Relaxed structures: Im-3m Nb(100) on I-42m NiSi3P4(100)

10 cells of Nb(100) on 2 of NiSi3P4(100), with [013] along [010]; the film is strained by −0.8% and −1.0% in the plane and +1.2% along its normal. The learned potential PET-MAD placed the film on the substrate, for up to three pairs of terminations. DFT then relaxed up to 6 Å on each side of the interface, with the rest of the substrate held and the rest of the film rigid, and the same atoms of each slab alone.

The interface (Nb70Ni18P72Si54), relaxed in r2SCAN+rVV10:
214
Lattice="10.3096 0 0 0 10.3379 0 0 0 48" pbc="T T F"
P 1.704 4.576 7.224
P 6.859 4.576 7.224
P 3.296 6.228 7.288
P 8.451 6.228 7.288
Si 2.792 2.784 8.28
Si 7.947 2.784 8.28
Si 5.099 5.339 8.556
Si 10.254 5.339 8.556
Si 2.261 7.88 8.626
Si 7.415 7.88 8.626
Ni 0.871 9.695 8.956
Ni 6.026 9.695 8.956
P 1.3 1.422 9.515
P 6.455 1.422 9.515
P 4.037 9.04 9.615
P 9.192 9.04 9.615
P 3.863 3.975 9.889
P 9.018 3.975 9.889
P 1.308 6.384 10.037
P 6.463 6.384 10.037
Si 2.551 10.32 10.802
Si 7.705 10.32 10.802
Si 5.148 2.533 11.014
Si 10.303 2.533 11.014
Si 0.029 7.822 11.123
Si 5.183 7.822 11.123
Ni 2.603 5.135 11.203
Ni 7.757 5.135 11.203
P 3.869 1.187 12.329
P 9.023 1.187 12.329
P 1.305 3.881 12.313
P 6.46 3.881 12.313
P 3.838 6.439 12.333
P 8.993 6.439 12.333
P 1.314 9.171 12.381
P 6.469 9.171 12.381
Ni 0 0 13.621
Ni 5.155 0 13.621
Si 2.577 2.584 13.621
Si 7.732 2.584 13.621
Si 0 5.169 13.621
Si 5.155 5.169 13.621
Si 2.577 7.753 13.621
Si 7.732 7.753 13.621
P 1.245 1.228 14.866
P 6.4 1.228 14.866
P 3.91 9.11 14.866
P 9.064 9.11 14.866
P 3.823 3.942 14.953
P 8.977 3.942 14.953
P 1.332 6.396 14.953
P 6.487 6.396 14.953
Si 2.577 0 16.198
Si 7.732 0 16.198
Si 0 2.584 16.198
Si 5.155 2.584 16.198
Ni 2.577 5.169 16.198
Ni 7.732 5.169 16.198
Si 0 7.753 16.198
Si 5.155 7.753 16.198
P 1.332 3.942 17.444
P 6.487 3.942 17.444
P 3.823 6.396 17.444
P 8.977 6.396 17.444
P 3.91 1.228 17.53
P 9.064 1.228 17.53
P 1.245 9.11 17.53
P 6.4 9.11 17.53
Ni 0 0 18.776
Ni 5.155 0 18.776
Si 2.577 2.584 18.776
Si 7.732 2.584 18.776
Si 0 5.169 18.776
Si 5.155 5.169 18.776
Si 2.577 7.753 18.776
Si 7.732 7.753 18.776
P 1.245 1.228 20.021
P 6.4 1.228 20.021
P 3.91 9.11 20.021
P 9.064 9.11 20.021
P 3.823 3.942 20.108
P 8.977 3.942 20.108
P 1.332 6.396 20.108
P 6.487 6.396 20.108
Si 2.577 0 21.353
Si 7.732 0 21.353
Si 0 2.584 21.353
Si 5.155 2.584 21.353
Ni 2.577 5.169 21.353
Ni 7.732 5.169 21.353
Si 0 7.753 21.353
Si 5.155 7.753 21.353
P 1.332 3.942 22.598
P 6.487 3.942 22.598
P 3.823 6.396 22.598
P 8.977 6.396 22.598
P 3.91 1.228 22.685
P 9.064 1.228 22.685
P 1.245 9.11 22.685
P 6.4 9.11 22.685
Ni 0 0 23.93
Ni 5.155 0 23.93
Si 2.577 2.584 23.93
Si 7.732 2.584 23.93
Si 0 5.169 23.93
Si 5.155 5.169 23.93
Si 2.577 7.753 23.93
Si 7.732 7.753 23.93
P 9.101 9.068 25.105
P 1.318 1.158 25.204
P 6.4 1.215 25.154
P 3.827 9.185 25.178
P 3.799 3.932 25.264
P 8.994 3.935 25.302
P 1.294 6.449 25.273
P 6.508 6.414 25.31
Si 5.038 7.812 26.444
Si 7.722 10.216 26.39
Si 0.029 2.463 26.488
Si 5.103 2.529 26.505
Ni 2.505 5.145 26.462
Si 0.027 7.86 26.588
Ni 7.883 5.288 26.72
Si 2.611 0.04 26.757
P 6.632 3.744 27.58
P 3.834 6.37 27.624
P 1.167 3.975 27.661
P 6.21 9.243 27.73
P 9.113 0.939 27.766
P 8.757 7.039 27.898
P 3.927 1.375 28.089
P 1.294 9.07 28.062
Si 9.608 5.036 28.434
Si 5.666 5.485 28.574
Si 7.268 1.875 28.707
Ni 5.638 0.486 29.237
Ni 9.854 9.786 29.292
Si 3.705 7.382 29.732
Si 1.554 3.175 29.79
Si 6.593 8.53 29.824
P 0.611 6.347 30.028
P 4.582 4.202 30.146
P 7.755 5.304 30.192
P 8.86 2.284 30.263
Nb 1.582 8.503 30.604
Nb 3.641 2.014 30.669
Nb 8.804 7.48 30.715
Nb 0.557 1.081 30.896
Nb 7.761 0.171 31.003
Nb 9.831 4.335 31.048
Nb 2.588 5.308 31.002
Nb 5.721 6.348 30.999
Nb 6.698 3.244 31.062
Nb 4.503 9.42 31.099
Nb 2.569 0.145 32.607
Nb 5.651 1.177 32.619
Nb 9.849 9.448 32.563
Nb 1.603 3.233 32.667
Nb 4.648 4.257 32.744
Nb 0.548 6.436 32.672
Nb 3.607 7.373 32.677
Nb 6.739 8.457 32.655
Nb 8.785 2.207 32.79
Nb 7.776 5.362 32.782
Nb 7.758 0.145 34.298
Nb 0.558 1.179 34.279
Nb 3.637 2.204 34.297
Nb 2.611 5.332 34.328
Nb 8.804 7.436 34.305
Nb 1.565 8.44 34.298
Nb 4.667 9.461 34.289
Nb 6.714 3.25 34.353
Nb 9.848 4.311 34.366
Nb 5.708 6.388 34.356
Nb 2.612 0.168 35.962
Nb 5.705 1.202 35.962
Nb 8.797 2.235 35.962
Nb 1.581 3.269 35.962
Nb 4.674 4.303 35.962
Nb 7.767 5.337 35.962
Nb 0.55 6.371 35.962
Nb 3.643 7.404 35.962
Nb 6.736 8.438 35.962
Nb 9.828 9.472 35.962
Nb 7.767 0.168 37.64
Nb 0.55 1.202 37.64
Nb 3.643 2.236 37.64
Nb 6.736 3.27 37.64
Nb 9.829 4.303 37.64
Nb 2.612 5.337 37.64
Nb 5.705 6.371 37.64
Nb 8.798 7.405 37.64
Nb 1.581 8.438 37.64
Nb 4.674 9.472 37.64
Nb 2.611 0.166 39.311
Nb 5.704 1.2 39.311
Nb 8.797 2.233 39.311
Nb 1.58 3.267 39.311
Nb 4.673 4.301 39.311
Nb 7.766 5.335 39.311
Nb 0.549 6.369 39.311
Nb 3.642 7.402 39.311
Nb 6.735 8.436 39.311
Nb 9.828 9.47 39.311
Nb 7.765 0.163 40.804
Nb 0.548 1.196 40.804
Nb 3.641 2.23 40.804
Nb 6.734 3.264 40.804
Nb 9.826 4.298 40.804
Nb 2.61 5.332 40.804
Nb 5.703 6.365 40.804
Nb 8.796 7.399 40.804
Nb 1.579 8.433 40.804
Nb 4.672 9.467 40.804

The strained slab of Im-3m Nb(100) alone (Nb70), relaxed in r2SCAN+rVV10:
70
Lattice="10.3096 0 0 0 10.3379 0 0 0 23.04" pbc="T T F"
Nb 7.787 0.166 6.696
Nb 0.57 1.2 6.696
Nb 3.663 2.233 6.696
Nb 6.756 3.267 6.696
Nb 9.849 4.301 6.696
Nb 2.632 5.335 6.696
Nb 5.725 6.368 6.696
Nb 8.818 7.402 6.696
Nb 1.601 8.436 6.696
Nb 4.694 9.47 6.696
Nb 2.631 0.168 8.177
Nb 5.724 1.202 8.177
Nb 8.817 2.235 8.177
Nb 1.6 3.269 8.177
Nb 4.693 4.303 8.177
Nb 7.786 5.337 8.177
Nb 0.57 6.371 8.177
Nb 3.662 7.404 8.177
Nb 6.755 8.438 8.177
Nb 9.848 9.472 8.177
Nb 7.787 0.169 9.838
Nb 0.57 1.203 9.838
Nb 3.663 2.237 9.838
Nb 6.756 3.27 9.838
Nb 9.848 4.304 9.838
Nb 2.632 5.338 9.838
Nb 5.725 6.372 9.838
Nb 8.818 7.406 9.838
Nb 1.601 8.439 9.838
Nb 4.694 9.473 9.838
Nb 2.633 0.17 11.517
Nb 5.726 1.204 11.517
Nb 8.819 2.238 11.517
Nb 1.602 3.271 11.517
Nb 4.695 4.305 11.517
Nb 7.788 5.339 11.517
Nb 0.571 6.373 11.517
Nb 3.664 7.407 11.517
Nb 6.757 8.44 11.517
Nb 9.85 9.474 11.517
Nb 7.788 0.171 13.196
Nb 0.572 1.204 13.196
Nb 3.665 2.238 13.196
Nb 6.757 3.272 13.196
Nb 9.85 4.306 13.196
Nb 2.634 5.34 13.196
Nb 5.727 6.373 13.196
Nb 8.819 7.407 13.196
Nb 1.603 8.441 13.196
Nb 4.696 9.475 13.196
Nb 2.633 0.168 14.867
Nb 5.726 1.202 14.867
Nb 8.818 2.236 14.867
Nb 1.602 3.27 14.867
Nb 4.694 4.303 14.867
Nb 7.787 5.337 14.867
Nb 0.571 6.371 14.867
Nb 3.663 7.405 14.867
Nb 6.756 8.438 14.867
Nb 9.849 9.472 14.867
Nb 7.786 0.165 16.36
Nb 0.569 1.199 16.36
Nb 3.662 2.232 16.36
Nb 6.755 3.266 16.36
Nb 9.848 4.3 16.36
Nb 2.631 5.334 16.36
Nb 5.724 6.368 16.36
Nb 8.817 7.401 16.36
Nb 1.6 8.435 16.36
Nb 4.693 9.469 16.36

The interface (Nb70Ni18P72Si54), relaxed in r2SCAN+rVV10:
214
Lattice="10.3096 0 0 0 10.3379 0 0 0 48" pbc="T T F"
P 0.665 3.817 7.247
P 5.82 3.817 7.247
P 4.309 2.112 7.268
P 9.464 2.112 7.268
Si 2.992 7.216 8.2
Si 8.147 7.216 8.2
Si 2.526 2.878 8.425
Si 7.68 2.878 8.425
Si 4.815 5.405 8.623
Si 9.97 5.405 8.623
Ni 4.633 0.559 8.761
Ni 9.788 0.559 8.761
P 3.951 8.951 9.539
P 9.106 8.951 9.539
P 1.307 1.265 9.563
P 6.462 1.265 9.563
P 1.39 6.361 9.75
P 6.545 6.361 9.75
P 3.64 4.067 10.025
P 8.795 4.067 10.025
Si 5.049 2.52 10.9
Si 10.204 2.52 10.9
Si 2.655 10.29 10.856
Si 7.809 10.29 10.856
Si 0.144 7.797 10.954
Si 5.299 7.797 10.954
Ni 2.431 5.259 11.315
Ni 7.586 5.259 11.315
P 3.894 1.187 12.305
P 9.049 1.187 12.305
P 1.215 3.823 12.273
P 6.37 3.823 12.273
P 3.898 6.489 12.252
P 9.053 6.489 12.252
P 1.304 9.158 12.316
P 6.459 9.158 12.316
Ni 0 0 13.563
Ni 5.155 0 13.563
Si 2.577 2.584 13.563
Si 7.732 2.584 13.563
Si 0 5.169 13.563
Si 5.155 5.169 13.563
Si 2.577 7.753 13.563
Si 7.732 7.753 13.563
P 1.245 1.228 14.809
P 6.4 1.228 14.809
P 3.91 9.11 14.809
P 9.064 9.11 14.809
P 3.823 3.942 14.896
P 8.977 3.942 14.896
P 1.332 6.396 14.896
P 6.487 6.396 14.896
Si 2.577 0 16.141
Si 7.732 0 16.141
Si 0 2.584 16.141
Si 5.155 2.584 16.141
Ni 2.577 5.169 16.141
Ni 7.732 5.169 16.141
Si 0 7.753 16.141
Si 5.155 7.753 16.141
P 1.332 3.942 17.386
P 6.487 3.942 17.386
P 3.823 6.396 17.386
P 8.977 6.396 17.386
P 3.91 1.228 17.473
P 9.064 1.228 17.473
P 1.245 9.11 17.473
P 6.4 9.11 17.473
Ni 0 0 18.718
Ni 5.155 0 18.718
Si 2.577 2.584 18.718
Si 7.732 2.584 18.718
Si 0 5.169 18.718
Si 5.155 5.169 18.718
Si 2.577 7.753 18.718
Si 7.732 7.753 18.718
P 1.245 1.228 19.963
P 6.4 1.228 19.963
P 3.91 9.11 19.963
P 9.064 9.11 19.963
P 3.823 3.942 20.05
P 8.977 3.942 20.05
P 1.332 6.396 20.05
P 6.487 6.396 20.05
Si 2.577 0 21.296
Si 7.732 0 21.296
Si 0 2.584 21.296
Si 5.155 2.584 21.296
Ni 2.577 5.169 21.296
Ni 7.732 5.169 21.296
Si 0 7.753 21.296
Si 5.155 7.753 21.296
P 1.332 3.942 22.541
P 6.487 3.942 22.541
P 3.823 6.396 22.541
P 8.977 6.396 22.541
P 3.91 1.228 22.628
P 9.064 1.228 22.628
P 1.245 9.11 22.628
P 6.4 9.11 22.628
Ni 0 0 23.873
Ni 5.155 0 23.873
Si 2.577 2.584 23.873
Si 7.732 2.584 23.873
Si 0 5.169 23.873
Si 5.155 5.169 23.873
Si 2.577 7.753 23.873
Si 7.732 7.753 23.873
P 1.338 1.125 25.083
P 3.925 9.079 25.082
P 8.988 9.173 25.133
P 6.389 1.233 25.158
P 3.813 3.945 25.195
P 8.928 3.963 25.205
P 1.249 6.503 25.2
P 6.575 6.365 25.265
Si 10.229 2.436 26.229
Ni 2.513 5.236 26.389
Si 5.214 7.8 26.436
Si 5.186 2.642 26.509
Si 10.169 7.83 26.502
Si 2.62 10.228 26.514
Si 7.651 10.314 26.6
Ni 7.811 5.09 26.71
P 1.423 3.643 27.261
P 3.771 6.552 27.543
P 4.106 1.049 27.79
P 8.914 1.459 27.752
P 5.941 4.32 27.81
P 9.197 6.367 27.941
P 1.026 9.234 27.874
P 6.514 8.864 27.967
Si 7.94 3.518 28.413
Si 1.008 5.567 28.361
Si 2.364 2.191 28.667
Si 2.292 7.596 29.025
Ni 5.577 0.054 29.216
Ni 9.956 0.184 29.166
Si 8.879 8.534 29.622
Si 4.59 6.425 29.652
P 6.597 1.982 30.002
P 3.497 3.5 30.103
P 0.336 4.264 30.149
P 2.495 0.195 30.259
Nb 6.578 7.82 30.384
Nb 5.742 4.319 30.611
Nb 9.45 6.351 30.833
Nb 8.662 3.124 30.908
Nb 2.386 5.541 30.881
Nb 3.747 8.575 30.933
Nb 7.743 0.092 30.988
Nb 0.611 9.146 31.043
Nb 4.497 1.353 31.136
Nb 1.399 2.236 31.06
Nb 7.598 5.394 32.513
Nb 4.638 6.439 32.533
Nb 8.686 8.403 32.599
Nb 9.734 1.161 32.694
Nb 6.619 2.297 32.675
Nb 3.521 3.398 32.705
Nb 0.388 4.409 32.723
Nb 1.515 7.403 32.74
Nb 5.635 9.535 32.668
Nb 2.513 0.196 32.835
Nb 7.683 0.205 34.262
Nb 1.442 2.303 34.332
Nb 8.675 3.308 34.276
Nb 5.624 4.4 34.257
Nb 2.521 5.413 34.306
Nb 9.671 6.417 34.297
Nb 6.632 7.46 34.283
Nb 3.601 8.481 34.329
Nb 0.446 9.495 34.309
Nb 4.599 1.291 34.37
Nb 2.515 0.228 35.948
Nb 9.732 1.261 35.948
Nb 6.639 2.295 35.948
Nb 3.546 3.329 35.948
Nb 0.453 4.363 35.948
Nb 7.67 5.396 35.948
Nb 4.577 6.43 35.948
Nb 1.484 7.464 35.948
Nb 8.701 8.498 35.948
Nb 5.608 9.532 35.948
Nb 7.671 0.227 37.627
Nb 4.578 1.261 37.627
Nb 1.485 2.295 37.627
Nb 8.702 3.328 37.627
Nb 5.609 4.362 37.627
Nb 2.516 5.396 37.627
Nb 9.733 6.43 37.627
Nb 6.64 7.464 37.627
Nb 3.547 8.497 37.627
Nb 0.454 9.531 37.627
Nb 2.515 0.229 39.298
Nb 9.732 1.263 39.298
Nb 6.639 2.297 39.298
Nb 3.546 3.331 39.298
Nb 0.453 4.364 39.298
Nb 7.67 5.398 39.298
Nb 4.577 6.432 39.298
Nb 1.484 7.466 39.298
Nb 8.701 8.5 39.298
Nb 5.608 9.533 39.298
Nb 7.668 0.233 40.791
Nb 4.575 1.266 40.791
Nb 1.482 2.3 40.791
Nb 8.699 3.334 40.791
Nb 5.606 4.368 40.791
Nb 2.513 5.402 40.791
Nb 9.73 6.435 40.791
Nb 6.637 7.469 40.791
Nb 3.544 8.503 40.791
Nb 0.452 9.537 40.791
